Relaxed structures from a DFT study of an interstitial O2 molecule in amorphous In-Ga oxide (In:Ga = 2:1)

They can include metastable forms and reference structures, such as a clean host or a free molecule. Learned potentials proposed many of the starting structures, and made any amorphous part.

A periodic cell (Ga24In48O110, net moment 2 μB), relaxed in r2SCAN:
182
Lattice="13.2038 0 0 0 13.2038 0 0 0 13.2038" pbc="T T T"
O 11.005 3.064 0.017
O 12.068 0.403 0.062
In 4.099 5.559 0.051
O 8.347 7.488 0.058
In 7.211 9.134 0.136
In 2.378 1.514 0.19
O 0.139 5.677 0.238
In 7.654 5.477 0.306
In 5.454 2.491 0.411
O 8.862 0.686 0.511
Ga 4.676 10.899 0.59
O 10.116 5.654 0.659
O 2.893 10.383 0.715
O 5.764 4.463 0.783
In 10.244 7.703 0.864
In 12.437 10.183 0.888
Ga 12.269 2.023 0.966
O 8.362 3.612 1.103
In 10.429 12.632 1.099
Ga 1.875 11.871 1.189
O 12.164 8.195 1.251
Ga 2.859 8.627 1.291
O 3.577 2.644 1.514
O 6.199 0.92 1.594
O 6.706 6.537 1.987
O 2.603 0.144 2.066
O 3.753 5.356 2.128
In 0.054 6.581 2.051
In 10.076 4.228 2.241
O 0.602 11.115 2.247
O 7.284 9.374 2.275
O 11.037 10.941 2.292
O 5.058 11.221 2.371
O 11.728 0.578 2.497
O 11.915 3.053 2.547
O 1.483 8.114 2.473
O 4.129 8.41 2.616
In 8.021 1.125 2.69
Ga 5.626 5.225 2.726
O 8.827 12.437 2.665
Ga 2.81 3.783 2.817
O 9.613 8.238 2.843
In 9.06 10.407 2.933
In 4.765 13.182 2.885
O 11.698 5.601 3.003
Ga 7.918 7.448 3.026
O 1.414 2.591 3.319
O 1.451 5.295 3.262
O 9.428 2.423 3.495
O 8.853 5.715 3.491
O 6.669 3.972 3.631
In 3.059 6.84 3.618
In 12.405 12.13 3.615
In 5.537 9.584 3.7
Ga 2.03 0.939 3.754
Ga 11.086 1.682 3.889
In 13.126 4.03 4.11
In 0.907 9.33 4.132
O 6.338 0.688 4.227
O 4.865 6.043 4.292
O 3.84 3.411 4.366
O 3.57 0.311 4.581
In 10.645 6.537 4.571
O 7.056 8.081 4.582
O 12.355 7.956 4.842
O 12.573 10.507 4.811
O 0.831 13.176 4.762
In 5.721 2.587 4.872
Ga 8.03 4.62 4.895
O 9.656 10.429 4.935
O 11.223 0.049 5.038
O 2.545 10.346 4.981
O 6.66 10.976 4.98
O 2.01 7.709 5.243
O 12.048 2.556 5.282
Ga 11.202 9.382 5.504
O 12.182 5.323 5.592
Ga 5.715 6.952 5.632
O 4.811 8.595 5.637
Ga 6.839 12.695 5.635
O 9.593 5.045 5.831
O 8.44 0.373 5.926
In 7.939 9.506 5.923
O 7.508 3.072 5.952
O 9.842 7.982 6.018
O 1.401 4.53 6.108
In 2.484 12.187 6.101
In 3.418 4.237 6.245
O 7.135 5.833 6.156
In 0.491 6.586 6.159
In 12.723 0.75 6.438
Ga 3.186 9.094 6.37
In 9.982 12.198 6.373
In 11.085 3.936 6.829
O 4.933 2.856 6.872
O 0.85 9.832 6.91
O 4.652 5.803 6.951
O 13.192 8.98 7.09
O 11.142 10.366 7.147
Ga 8.344 1.861 7.163
O 8.438 11.088 7.321
O 5.982 13.108 7.256
O 3.087 0.537 7.432
In 8.892 6.605 7.441
O 3.393 10.699 7.394
O 0.749 12.38 7.48
O 0.712 1.934 7.636
O 10.103 2.273 7.557
Ga 4.723 1.18 7.732
Ga 0.997 3.73 7.83
In 6.268 4.503 7.756
O 7.735 8.478 7.776
O 2.732 8.042 7.892
O 11.317 13.021 7.899
O 0.259 6.825 8.189
O 12.556 4.2 8.329
O 10.164 5.162 8.381
O 2.671 4.258 8.481
In 9.691 9.619 8.493
O 7.501 3.066 8.587
In 12.512 11.335 8.624
O 8.328 0.581 8.709
In 3.78 6.388 8.771
In 7.219 11.963 8.845
O 7.499 5.814 8.917
In 1.589 0.521 8.971
O 5.744 10.449 9.106
Ga 3.916 10.707 9.116
O 10.173 7.711 9.166
Ga 1.305 8.028 9.19
In 10.389 1.158 9.345
In 11.911 5.921 9.389
Ga 6.809 8.897 9.389
O 4.911 1.705 9.53
O 5.316 7.686 9.645
O 0.62 9.721 9.605
O 5.072 4.868 9.689
In 8.877 4.45 9.87
O 8.26 10.342 9.923
O 11.117 10.393 9.921
O 3.11 12.332 9.916
In 7.135 1.721 10.121
In 3.587 3.374 10.311
O 2.506 7.063 10.34
O 1.824 2.102 10.388
O 0.158 12.408 10.369
O 12.136 1.6 10.561
O 9.218 2.536 10.64
Ga 6.419 6.187 10.551
O 3.275 9.876 10.642
O 13.024 7.21 10.73
O 7.632 7.83 10.744
O 6.558 12.901 10.69
Ga 9.441 7.459 10.905
O 10.216 12.935 10.913
O 13.031 4.49 11.021
O 10.328 5.767 11.021
In 4.501 0.13 11.076
In 12.296 9.1 11.097
Ga 0.244 2.7 11.189
In 1.649 11.113 11.219
In 9.627 10.941 11.426
O 7.558 4.94 11.484
In 4.142 8.204 11.467
Ga 11.986 13.137 11.504
In 1.295 6.008 11.756
O 2.863 4.582 11.919
O 10.391 8.649 12.004
O 4.029 1.9 12.108
O 5.433 6.659 12.125
O 6.936 1.867 12.219
O 0.487 9.882 12.455
In 11.589 4.954 12.551
In 9.035 2.494 12.702
O 1.925 12.687 12.745
O 11.189 11.264 12.771
O 5.27 9.447 12.878
O 8.097 11.028 12.939
O 5.033 12.463 12.949
In 7.129 12.926 12.878
O 0.588 2.481 13.089
O 2.866 7.404 13.117

A periodic cell (Ga24In48O110, net moment 2 μB), relaxed in HSE06:
182
Lattice="13.2038 0 0 0 13.2038 0 0 0 13.2038" pbc="T T T"
O 12.032 0.384 0.041
In 4.098 5.562 0.055
O 8.33 7.507 0.086
In 2.371 1.507 0.191
O 0.142 5.699 0.211
In 7.215 9.161 0.172
In 7.621 5.504 0.289
In 5.43 2.491 0.415
O 8.841 0.688 0.504
Ga 4.674 10.905 0.594
O 10.175 5.675 0.657
O 2.895 10.384 0.739
O 5.756 4.459 0.779
In 10.247 7.711 0.835
Ga 12.243 2.013 0.931
In 12.412 10.188 0.908
O 8.387 3.68 1.065
In 10.408 12.625 1.111
Ga 1.87 11.874 1.184
O 12.159 8.202 1.256
Ga 2.862 8.63 1.314
O 3.54 2.671 1.486
O 6.166 0.951 1.63
O 6.72 6.528 2.006
In 0.047 6.577 2.028
O 2.601 0.148 2.062
O 3.765 5.361 2.131
In 10.075 4.25 2.228
O 0.581 11.142 2.221
O 7.283 9.398 2.294
O 11.036 10.955 2.331
O 5.051 11.223 2.378
O 11.727 0.562 2.487
O 11.894 3.047 2.51
O 1.474 8.103 2.484
O 8.794 12.405 2.631
In 8.002 1.08 2.694
Ga 5.624 5.234 2.738
O 4.113 8.417 2.652
Ga 2.811 3.779 2.826
O 9.606 8.249 2.803
In 9.077 10.393 2.947
In 4.762 13.169 2.91
O 11.72 5.594 3.013
Ga 7.938 7.441 3.034
O 1.45 5.271 3.236
O 9.418 2.384 3.437
O 1.424 2.581 3.351
O 8.885 5.718 3.509
In 3.05 6.826 3.617
In 12.405 12.114 3.622
O 6.676 4.002 3.651
In 5.55 9.582 3.697
Ga 2.016 0.915 3.755
Ga 11.074 1.665 3.865
In 13.113 4.01 4.074
In 0.898 9.276 4.171
O 6.325 0.687 4.25
O 4.852 6.048 4.301
O 3.866 3.408 4.362
O 3.544 0.262 4.576
In 10.677 6.511 4.596
O 7.064 8.084 4.582
O 12.562 10.465 4.788
O 0.818 13.159 4.767
In 5.751 2.603 4.873
Ga 8.04 4.639 4.913
O 12.354 7.93 4.896
O 9.636 10.414 4.949
O 11.22 0.031 5.034
O 2.506 10.317 5.03
O 6.642 10.975 5.004
O 2.004 7.669 5.245
O 12.029 2.541 5.253
Ga 11.187 9.369 5.515
O 12.209 5.278 5.581
Ga 5.719 6.952 5.63
O 4.825 8.596 5.647
Ga 6.832 12.694 5.656
O 9.607 5.05 5.848
O 8.435 0.365 5.945
O 7.531 3.071 5.944
In 7.92 9.514 5.932
O 9.844 7.965 6.008
O 1.442 4.53 6.113
In 2.478 12.17 6.117
In 3.447 4.242 6.237
O 7.138 5.837 6.164
In 0.502 6.545 6.17
In 12.722 0.745 6.424
Ga 3.209 9.095 6.388
In 9.979 12.195 6.373
In 11.093 3.928 6.832
O 4.948 2.856 6.862
O 4.661 5.8 6.962
O 0.823 9.843 6.958
O 13.188 9.004 7.118
O 11.135 10.376 7.15
Ga 8.343 1.865 7.168
O 8.436 11.096 7.325
O 5.985 13.117 7.274
O 3.101 0.522 7.432
In 8.91 6.614 7.45
O 3.403 10.697 7.414
O 0.742 12.384 7.493
O 0.72 1.924 7.607
O 10.095 2.289 7.573
Ga 4.726 1.19 7.736
Ga 1.019 3.714 7.811
In 6.27 4.518 7.772
O 7.739 8.488 7.771
O 2.733 8.038 7.894
O 11.309 13.034 7.888
O 0.259 6.829 8.181
O 12.579 4.197 8.304
O 10.182 5.162 8.387
O 2.682 4.249 8.479
In 9.695 9.632 8.491
O 7.487 3.067 8.586
In 12.492 11.369 8.645
O 8.322 0.591 8.722
In 3.796 6.405 8.775
In 7.224 11.971 8.85
In 1.604 0.527 8.949
O 7.519 5.81 8.91
O 10.164 7.719 9.129
O 5.757 10.458 9.125
Ga 3.929 10.714 9.136
Ga 1.303 8.018 9.199
In 10.371 1.162 9.34
In 11.939 5.901 9.378
Ga 6.822 8.902 9.388
O 4.901 1.723 9.533
O 0.627 9.719 9.617
O 5.075 4.885 9.682
O 5.324 7.698 9.657
In 8.886 4.451 9.865
O 8.279 10.355 9.915
O 11.128 10.382 9.926
O 3.119 12.338 9.927
In 7.125 1.735 10.123
In 3.583 3.388 10.297
O 2.518 7.066 10.342
O 1.823 2.111 10.356
O 0.164 12.426 10.368
O 12.13 1.631 10.532
Ga 6.429 6.201 10.548
O 9.194 2.539 10.648
O 13.044 7.212 10.708
O 7.652 7.824 10.724
O 3.284 9.887 10.663
O 6.547 12.925 10.677
Ga 9.459 7.45 10.864
O 10.256 12.916 10.884
O 13.044 4.495 11.015
O 10.349 5.763 10.997
In 4.498 0.142 11.08
In 12.306 9.09 11.095
Ga 0.254 2.707 11.167
In 1.643 11.117 11.213
In 9.63 10.944 11.42
O 7.574 4.968 11.474
In 4.15 8.212 11.483
Ga 12.001 13.194 11.472
In 1.304 6.004 11.74
O 2.878 4.598 11.906
O 10.409 8.607 11.979
O 4.014 1.893 12.113
O 5.426 6.653 12.12
O 6.918 1.871 12.224
O 0.438 9.941 12.449
In 11.596 4.953 12.535
In 9.019 2.503 12.71
O 1.936 12.685 12.743
O 5.275 9.44 12.909
O 8.057 11.034 12.886
O 11.077 11.205 12.857
O 5.051 12.457 12.939
In 7.125 12.931 12.852
O 0.576 2.443 13.062
O 2.887 7.417 13.133
O 11.004 3.059 13.17

A periodic cell (Ga24In48O110, charge -1, net moment 1 μB), relaxed in r2SCAN:
182
Lattice="13.2038 0 0 0 13.2038 0 0 0 13.2038" pbc="T T T"
O 11.992 0.428 0.029
O 11 3.128 0.005
O 8.268 7.45 0.03
In 4.062 5.537 0.062
In 7.176 9.127 0.126
In 2.356 1.481 0.209
In 7.595 5.453 0.295
O 0.206 5.558 0.331
In 5.434 2.463 0.417
O 8.855 0.689 0.513
Ga 4.646 10.886 0.6
O 10.126 5.681 0.676
O 2.862 10.371 0.725
O 5.728 4.434 0.79
In 10.168 7.731 0.809
Ga 12.24 2.038 0.929
In 12.417 10.149 0.924
O 8.352 3.619 1.085
O 12.131 8.131 1.062
In 10.418 12.612 1.098
Ga 1.845 11.852 1.226
Ga 2.801 8.614 1.304
O 3.542 2.64 1.505
O 6.175 0.91 1.619
O 6.649 6.514 1.99
O 2.575 0.134 2.089
O 3.729 5.343 2.136
In 13.178 6.603 2.071
In 10.076 4.216 2.212
O 7.205 9.379 2.259
O 11.009 10.911 2.304
O 0.565 11.101 2.275
O 4.996 11.208 2.385
O 11.701 0.529 2.501
O 11.907 3.002 2.538
O 1.423 8.114 2.476
O 4.078 8.387 2.623
O 8.78 12.408 2.625
In 8.01 1.103 2.697
Ga 5.582 5.207 2.747
Ga 2.776 3.772 2.819
O 9.523 8.25 2.758
In 9.011 10.387 2.919
In 4.743 13.165 2.919
O 11.691 5.508 3.035
Ga 7.869 7.425 3.013
O 1.444 5.275 3.275
O 1.396 2.585 3.355
O 9.414 2.414 3.478
O 8.837 5.731 3.484
O 6.658 3.974 3.64
In 3.001 6.827 3.626
In 12.365 12.111 3.65
In 5.495 9.562 3.698
Ga 2.007 0.932 3.786
Ga 11.088 1.687 3.871
In 13.103 4.069 4.126
O 6.323 0.661 4.247
In 0.776 9.277 4.186
O 3.846 3.368 4.347
O 4.806 6.011 4.322
O 12.095 8.143 4.292
In 10.646 6.569 4.545
O 3.534 0.261 4.606
O 7.013 8.067 4.571
O 0.792 13.191 4.785
In 5.737 2.567 4.878
Ga 8.031 4.636 4.889
O 9.621 10.435 4.91
O 11.181 0.087 5.048
O 2.433 10.291 5.024
O 12.603 10.61 4.977
O 6.622 10.954 4.968
O 1.921 7.658 5.245
O 12.028 2.605 5.278
Ga 11.204 9.399 5.489
O 12.223 5.471 5.641
Ga 5.681 6.94 5.64
O 4.748 8.57 5.62
Ga 6.826 12.655 5.663
O 9.61 5.047 5.809
O 8.411 0.378 5.923
In 7.933 9.488 5.902
O 7.506 3.09 5.967
O 9.818 7.98 6.011
O 7.126 5.835 6.147
In 2.399 12.126 6.123
In 3.435 4.21 6.217
O 1.415 4.477 6.157
Ga 3.105 9.053 6.347
In 0.605 6.512 6.424
In 9.949 12.195 6.384
In 12.683 0.73 6.456
O 12.766 8.51 6.673
In 11.093 3.957 6.818
O 4.919 2.811 6.868
O 4.648 5.76 6.977
O 11.006 10.402 7.138
Ga 8.347 1.859 7.165
O 0.376 9.365 7.279
O 8.344 11.1 7.282
O 5.948 13.071 7.27
In 8.901 6.6 7.444
O 3.26 10.611 7.449
O 3.054 0.471 7.461
O 0.724 12.336 7.482
O 10.106 2.274 7.555
Ga 4.683 1.14 7.735
O 0.688 1.882 7.66
In 6.271 4.483 7.744
O 2.753 7.9 7.814
O 7.693 8.463 7.759
Ga 1.011 3.658 7.878
O 11.315 12.988 7.901
O 12.569 4.203 8.299
O 10.165 5.137 8.391
O 2.675 4.214 8.514
O 0.343 6.753 8.463
In 9.652 9.603 8.492
In 12.533 11.166 8.515
O 7.487 3.044 8.59
O 8.316 0.564 8.702
In 3.74 6.289 8.823
In 7.197 11.944 8.849
O 7.488 5.794 8.909
In 1.534 0.452 8.999
O 10.111 7.683 9.148
Ga 1.41 8.134 9.087
O 5.713 10.427 9.103
Ga 3.894 10.702 9.131
In 10.387 1.116 9.331
Ga 6.756 8.859 9.361
O 4.899 1.671 9.534
In 11.898 5.862 9.461
O 5.266 7.644 9.638
O 5.066 4.819 9.707
O 0.632 9.66 9.73
In 8.852 4.423 9.87
O 8.242 10.329 9.911
O 11.145 10.319 9.907
O 3.1 12.308 9.945
In 7.129 1.697 10.125
In 3.571 3.324 10.337
O 1.799 2.067 10.386
O 2.452 7.097 10.356
O 0.145 12.346 10.352
O 12.131 1.548 10.543
Ga 6.386 6.156 10.55
O 9.204 2.501 10.635
O 3.259 9.855 10.649
O 7.573 7.811 10.724
O 6.552 12.877 10.695
Ga 9.383 7.437 10.881
O 10.196 12.885 10.896
O 13.011 4.445 11.024
O 10.217 5.727 11.036
In 4.499 0.108 11.084
O 12.707 7.035 11.094
Ga 0.216 2.661 11.195
In 12.278 9.035 11.155
In 1.627 11.085 11.257
In 9.633 10.89 11.415
O 7.498 4.892 11.477
In 4.111 8.179 11.477
Ga 11.969 13.074 11.483
In 1.26 6.017 11.785
O 2.844 4.59 11.894
O 10.269 8.686 11.973
O 4.005 1.874 12.115
O 5.4 6.633 12.129
O 6.92 1.842 12.226
O 0.475 9.86 12.496
In 11.612 5.055 12.551
In 9.046 2.494 12.697
O 11.197 11.247 12.773
O 1.89 12.665 12.777
O 5.236 9.442 12.871
O 8.09 11.008 12.931
In 7.133 12.908 12.883
O 5.03 12.448 12.959
O 0.576 2.444 13.08
O 2.839 7.39 13.129

A periodic cell (Ga24In48O110, charge -1, net moment 1 μB), relaxed in HSE06:
182
Lattice="13.2038 0 0 0 13.2038 0 0 0 13.2038" pbc="T T T"
In 2.318 1.483 0.148
In 4.048 5.549 0.091
O 8.223 7.457 0.121
In 7.167 9.152 0.183
In 7.497 5.488 0.286
O 0.205 5.573 0.304
In 5.384 2.457 0.408
O 8.811 0.693 0.502
Ga 4.639 10.905 0.593
O 10.217 5.698 0.678
O 5.694 4.414 0.816
In 10.168 7.731 0.766
O 2.861 10.385 0.757
Ga 12.181 1.981 0.903
O 8.355 3.711 1.047
In 12.386 10.169 0.97
O 12.121 8.158 1.064
In 10.375 12.591 1.108
Ga 1.846 11.878 1.224
Ga 2.809 8.632 1.334
O 3.435 2.738 1.364
O 6.108 0.971 1.673
In 13.155 6.617 2.033
O 2.59 0.165 2.077
O 6.612 6.495 2.068
In 10.057 4.243 2.198
O 3.741 5.379 2.164
O 7.207 9.391 2.3
O 0.553 11.154 2.255
O 11.028 10.942 2.394
O 4.999 11.205 2.383
O 11.685 0.535 2.465
O 11.865 3.005 2.499
O 1.409 8.112 2.49
O 8.73 12.352 2.568
In 7.985 1.04 2.679
O 9.514 8.251 2.714
O 4.062 8.39 2.674
Ga 2.746 3.763 2.762
Ga 5.55 5.175 2.788
In 9.046 10.358 2.939
In 4.737 13.14 2.948
O 11.709 5.512 3.032
Ga 7.884 7.407 3.022
O 1.447 5.244 3.243
O 9.387 2.365 3.406
O 1.397 2.581 3.382
O 8.875 5.726 3.507
In 2.956 6.837 3.615
O 6.664 4.014 3.692
In 5.51 9.56 3.702
In 12.38 12.122 3.657
Ga 2.008 0.923 3.789
Ga 11.063 1.681 3.844
In 13.073 4.053 4.052
O 3.929 3.278 4.189
In 0.755 9.237 4.239
O 6.33 0.616 4.261
O 12.069 8.14 4.303
O 4.687 5.918 4.454
O 3.509 0.201 4.605
In 10.687 6.549 4.57
O 7.009 8.037 4.585
O 0.785 13.197 4.789
In 5.816 2.534 4.871
Ga 8.055 4.647 4.922
O 9.6 10.418 4.932
O 11.188 0.089 5.035
O 12.595 10.599 4.969
O 6.603 10.93 5.008
O 2.394 10.263 5.079
O 12.012 2.605 5.244
O 1.909 7.627 5.256
Ga 11.195 9.395 5.492
O 12.297 5.426 5.61
O 4.748 8.559 5.617
Ga 5.686 6.94 5.67
Ga 6.838 12.633 5.69
O 9.644 5.063 5.838
O 8.427 0.351 5.937
O 7.577 3.05 5.924
In 3.612 4.399 5.908
In 7.922 9.475 5.918
O 9.821 7.966 6.013
In 2.401 12.11 6.14
O 1.616 4.542 6.208
O 7.119 5.808 6.161
In 12.697 0.748 6.446
Ga 3.126 9.05 6.377
In 9.965 12.184 6.377
In 0.635 6.472 6.457
O 12.792 8.523 6.675
O 4.91 2.876 6.8
In 11.134 3.95 6.822
O 4.68 5.799 7.049
O 11.008 10.405 7.146
Ga 8.368 1.853 7.157
O 0.347 9.351 7.324
O 8.345 11.101 7.281
O 5.959 13.122 7.27
O 3.079 0.46 7.456
In 8.931 6.591 7.457
O 3.289 10.612 7.467
O 0.726 12.344 7.489
O 0.729 1.902 7.634
O 10.118 2.287 7.57
Ga 4.681 1.201 7.7
In 6.248 4.501 7.802
O 2.765 7.908 7.842
O 7.685 8.455 7.757
Ga 1.131 3.67 7.853
O 11.323 13 7.88
O 12.669 4.246 8.211
O 10.216 5.116 8.408
O 0.345 6.787 8.464
In 9.658 9.607 8.49
In 12.528 11.188 8.529
O 7.477 3.038 8.562
O 8.316 0.566 8.706
O 2.626 4.298 8.73
In 7.2 11.943 8.841
O 7.53 5.781 8.912
In 3.707 6.259 8.864
In 1.562 0.463 8.973
O 10.097 7.681 9.097
Ga 1.417 8.148 9.109
O 5.728 10.425 9.12
Ga 3.908 10.697 9.154
In 10.357 1.101 9.317
Ga 6.763 8.846 9.367
O 4.891 1.705 9.508
In 11.954 5.819 9.458
O 5.094 4.828 9.738
O 5.27 7.639 9.677
O 0.65 9.679 9.756
In 8.874 4.415 9.869
O 8.259 10.334 9.895
O 11.159 10.299 9.914
O 3.106 12.309 9.945
In 7.11 1.714 10.105
O 0.154 12.377 10.336
O 1.795 2.029 10.408
In 3.564 3.333 10.373
O 2.46 7.126 10.388
O 12.1 1.595 10.5
O 9.161 2.49 10.641
Ga 6.394 6.159 10.561
O 7.598 7.793 10.719
O 3.281 9.876 10.69
O 6.538 12.902 10.659
Ga 9.407 7.404 10.821
O 10.244 12.843 10.865
O 13.009 4.444 11.01
O 10.249 5.709 11.015
In 4.498 0.12 11.057
O 12.742 7.045 11.058
Ga 0.215 2.664 11.163
In 12.285 9.026 11.167
In 1.619 11.095 11.248
In 9.626 10.866 11.409
Ga 11.991 13.151 11.422
O 7.521 4.91 11.479
In 4.125 8.182 11.503
In 1.262 6.013 11.769
O 2.848 4.613 11.92
O 10.269 8.623 11.937
O 3.996 1.863 12.089
O 6.881 1.842 12.218
O 5.411 6.617 12.164
In 11.617 5.006 12.545
O 0.393 9.966 12.496
In 8.987 2.518 12.704
O 1.908 12.667 12.769
In 7.125 12.905 12.823
O 5.229 9.43 12.919
O 8.014 11.002 12.857
O 10.985 11.113 12.93
O 5.045 12.45 12.933
O 0.515 2.397 13.047
O 11.968 0.35 13.199
O 10.969 3.081 13.164
O 2.86 7.414 13.159

A periodic cell (Ga24In48O110, charge -2), relaxed in r2SCAN:
182
Lattice="13.2038 0 0 0 13.2038 0 0 0 13.2038" pbc="T T T"
In 4.082 5.538 -0.001
In 2.384 1.477 0.105
O 11.052 3.363 0.178
In 7.73 5.437 0.24
O 0.2 5.663 0.2
In 7.099 9.046 0.17
In 5.496 2.494 0.361
O 0.162 12.452 0.529
O 10.13 5.793 0.635
Ga 4.648 10.952 0.602
O 8.563 0.604 0.729
O 5.788 4.48 0.734
O 2.875 10.376 0.72
In 10.244 7.821 0.824
In 12.503 10.321 0.819
Ga 12.172 2.036 1.006
O 8.432 3.594 1
O 12.18 8.297 1.206
Ga 2.875 8.609 1.243
Ga 1.856 11.877 1.159
O 3.449 2.802 1.315
In 10.264 12.63 1.292
O 6.765 6.524 1.919
O 2.595 0.167 2.013
O 5.978 1.328 1.971
In 0.044 6.618 1.973
In 10.135 4.246 2.122
O 3.776 5.388 2.075
O 7.271 9.345 2.283
O 11.051 10.908 2.322
O 1.522 8.053 2.426
O 0.733 10.918 2.422
O 5.024 11.194 2.412
O 11.786 0.533 2.452
O 11.888 3.012 2.634
O 4.158 8.389 2.565
Ga 2.782 3.805 2.735
Ga 5.65 5.215 2.652
In 7.915 1.075 2.78
O 9.607 8.224 2.821
O 8.801 12.386 2.895
In 4.727 13.156 2.898
O 11.733 5.605 2.957
Ga 7.944 7.378 3.033
In 9.066 10.344 2.98
O 1.463 5.277 3.222
O 1.408 2.609 3.306
O 9.412 2.351 3.45
O 8.88 5.683 3.466
O 6.679 3.972 3.608
In 3.066 6.824 3.568
In 12.455 12.059 3.609
Ga 1.994 0.942 3.681
In 5.545 9.543 3.697
Ga 11.078 1.642 3.869
In 0.934 9.367 4.038
In 13.136 4.017 4.1
O 4.888 6.033 4.226
O 6.29 0.563 4.336
O 3.847 3.391 4.279
O 3.507 0.297 4.55
In 10.658 6.477 4.555
O 7.08 8.016 4.574
O 0.789 13.197 4.657
In 5.714 2.532 4.787
O 12.364 7.92 4.839
Ga 8.047 4.546 4.854
O 2.579 10.316 4.944
O 12.644 10.489 4.925
O 11.208 0.001 4.978
O 9.728 10.35 4.97
O 6.702 10.881 5.015
O 1.99 7.715 5.165
O 12.04 2.515 5.295
Ga 11.286 9.312 5.538
O 12.188 5.286 5.564
Ga 5.72 6.892 5.602
O 4.82 8.545 5.601
Ga 6.838 12.601 5.689
O 9.605 4.952 5.787
O 7.506 2.994 5.91
In 7.994 9.421 5.924
O 8.431 0.302 5.963
O 9.83 7.888 6.003
In 2.47 12.151 6.021
O 1.406 4.533 6.1
O 7.134 5.758 6.12
In 0.47 6.611 6.11
In 3.413 4.161 6.18
Ga 3.183 9.066 6.287
In 9.996 12.137 6.323
In 12.714 0.707 6.391
O 4.934 2.791 6.812
In 11.09 3.882 6.823
O 4.639 5.732 6.902
Ga 8.341 1.819 7.158
O 11.25 10.161 7.196
O 0.734 12.329 7.221
O 3.067 0.567 7.318
O 8.503 11.018 7.332
O 5.941 12.989 7.289
In 8.837 6.535 7.406
O 3.278 10.617 7.388
O 10.106 2.218 7.567
Ga 4.719 1.117 7.736
O 0.616 1.931 7.67
In 6.246 4.428 7.724
O 2.719 7.904 7.714
O 7.709 8.403 7.741
Ga 0.978 3.713 7.817
O 11.296 12.922 7.844
O 0.012 7.133 8.044
O 12.578 4.354 8.268
O 10.099 5.101 8.351
O 2.657 4.205 8.463
In 9.733 9.593 8.525
In 12.612 11.23 8.473
O 7.504 3.021 8.575
O 8.279 0.548 8.708
In 3.746 6.294 8.736
In 7.226 11.903 8.843
In 1.625 0.467 8.87
O 7.455 5.756 8.878
Ga 1.345 8.075 8.94
O 5.738 10.384 9.021
Ga 3.924 10.729 9.073
O 10.136 7.677 9.203
In 10.354 1.035 9.327
In 11.774 6.045 9.264
Ga 6.766 8.836 9.323
O 0.562 9.619 9.445
O 4.921 1.689 9.499
O 5.043 4.819 9.648
O 5.231 7.652 9.576
O 3.288 12.368 9.774
In 8.829 4.387 9.889
O 8.241 10.268 9.907
O 11.157 10.42 9.937
O 0.408 12.355 9.928
In 7.092 1.688 10.131
O 2.36 7.049 10.197
In 3.576 3.282 10.286
O 1.799 2.016 10.409
Ga 6.354 6.157 10.505
O 12.039 1.398 10.601
O 3.197 9.888 10.571
O 9.233 2.481 10.674
O 7.555 7.779 10.67
O 6.482 12.822 10.651
O 12.757 6.995 10.874
O 9.95 12.849 10.911
O 13.023 4.316 11.033
O 10.188 5.735 11
Ga 9.348 7.435 10.96
In 12.338 9.014 10.985
Ga 0.166 2.517 11.187
In 1.62 11.246 11.201
In 4.428 0.025 11.252
O 7.458 4.916 11.44
In 4.061 8.224 11.407
In 9.625 10.784 11.442
In 1.253 5.901 11.627
O 2.88 4.593 11.818
Ga 11.626 13.098 11.751
O 10.388 8.678 11.953
O 4.089 1.936 12.057
O 5.367 6.692 12.062
O 6.991 1.786 12.214
O 0.469 9.856 12.332
O 0.174 12.706 12.293
In 11.607 5.115 12.452
O 2.672 12.629 12.611
In 7.27 12.793 12.658
In 9.25 2.284 12.767
O 5.206 9.499 12.838
O 8.104 10.875 12.938
O 11.041 11.41 12.862
O 2.858 7.409 13.05
O 0.472 2.222 13.093
O 8.357 7.502 13.119
O 5.274 12.525 13.14
O 11.031 0.918 13.193
